Relaxed structures: Fd-3m La2Hf2O7(110) on Fm-3m Cs2ZrCl6(110)

1 cell of La2Hf2O7(110) on 1 of Cs2ZrCl6(110), with [1-10] along [1-10]; the film is strained by −3.9% and −3.9% in the plane and +3.3% along its normal. The learned potential PET-MAD placed the film on the substrate, for up to three pairs of terminations. DFT then relaxed up to 6 Å on each side of the interface, with the rest of the substrate held and the rest of the film rigid, and the same atoms of each slab alone.

The strained slab of Fd-3m La2Hf2O7(110) alone (20 Hf, 20 La and 70 O atoms), relaxed in r2SCAN+rVV10:
110
Lattice="7.2954 0 0 0 10.3173 0 0 0 33.6" pbc="T T F"
O 1.957 6.232 6.788
O 5.286 6.232 6.793
La 7.268 4.715 6.972
Hf 3.621 5.12 7.187
O 2.183 3.625 7.415
O 5.058 3.624 7.415
O 7.269 2.42 8.396
O 3.621 1.427 8.835
La 1.76 7.545 8.802
La 5.48 7.541 8.815
O 7.271 5.888 8.879
O 3.621 8.751 8.922
Hf 1.879 2.392 8.997
Hf 5.363 2.392 8.998
O 3.619 5.771 9.016
O 7.268 9.13 8.961
O 2.029 3.695 10.474
O 5.214 3.696 10.473
O 1.524 1.102 10.588
O 5.717 1.102 10.589
La 3.62 10.039 10.811
Hf 7.268 10.065 10.778
Hf 3.621 4.967 10.976
La 7.271 5.118 11.043
O 2.127 6.259 11.309
O 5.117 6.261 11.304
O 1.473 8.803 11.29
O 5.767 8.803 11.289
O 3.621 0.988 12.845
O 3.622 4.107 12.849
O 7.268 0.569 12.874
La 1.773 2.292 12.873
La 5.468 2.293 12.873
O 7.268 3.705 12.868
O 7.268 6.658 12.899
Hf 1.803 7.573 12.891
Hf 5.439 7.572 12.89
O 3.621 8.426 12.895
O 2.106 6.264 14.496
O 5.135 6.262 14.494
O 1.488 8.796 14.499
O 5.754 8.795 14.498
Hf 3.62 4.951 14.838
La 7.268 4.951 14.84
La 3.62 10.108 14.842
Hf 7.269 10.108 14.842
O 1.487 1.104 15.187
O 5.757 1.107 15.187
O 2.105 3.635 15.18
O 5.135 3.638 15.184
O 3.62 1.483 16.797
Hf 1.797 2.374 16.8
Hf 5.444 2.371 16.8
O 7.268 3.261 16.804
O 3.621 5.751 16.802
O 7.269 6.185 16.802
La 1.796 7.53 16.802
La 5.443 7.527 16.801
O 3.62 8.873 16.801
O 7.267 9.304 16.801
O 1.488 1.104 18.414
O 5.754 1.106 18.417
O 2.106 3.636 18.418
O 5.136 3.637 18.419
Hf 3.621 4.949 18.762
La 7.268 4.95 18.762
La 3.62 10.11 18.76
Hf 7.268 10.109 18.759
O 2.11 6.266 19.107
O 5.134 6.263 19.107
O 1.488 8.797 19.104
O 5.753 8.794 19.1
O 7.268 0.592 20.722
O 3.621 1.026 20.722
La 1.796 2.368 20.721
La 5.444 2.371 20.722
O 7.267 3.715 20.721
O 3.62 4.145 20.721
O 7.268 6.642 20.718
Hf 1.796 7.53 20.721
Hf 5.445 7.532 20.72
O 3.62 8.419 20.724
O 2.112 6.238 22.292
O 5.131 6.239 22.294
O 1.466 8.79 22.302
O 5.773 8.788 22.303
Hf 3.62 4.973 22.643
La 7.269 5.111 22.583
La 3.618 10.039 22.746
Hf 7.268 10.084 22.77
O 1.532 1.101 23.001
O 5.71 1.104 23
O 2.043 3.68 23.099
O 5.197 3.682 23.102
Hf 1.884 2.39 24.597
Hf 5.358 2.387 24.596
O 3.618 5.801 24.564
O 3.618 8.76 24.631
O 7.263 9.154 24.62
O 7.27 5.899 24.717
O 3.621 1.411 24.775
La 1.745 7.599 24.803
La 5.49 7.59 24.779
O 7.27 2.421 25.189
O 2.189 3.643 26.161
O 5.056 3.642 26.163
Hf 3.621 5.142 26.392
La 7.266 4.746 26.621
O 1.956 6.253 26.8
O 5.288 6.255 26.794
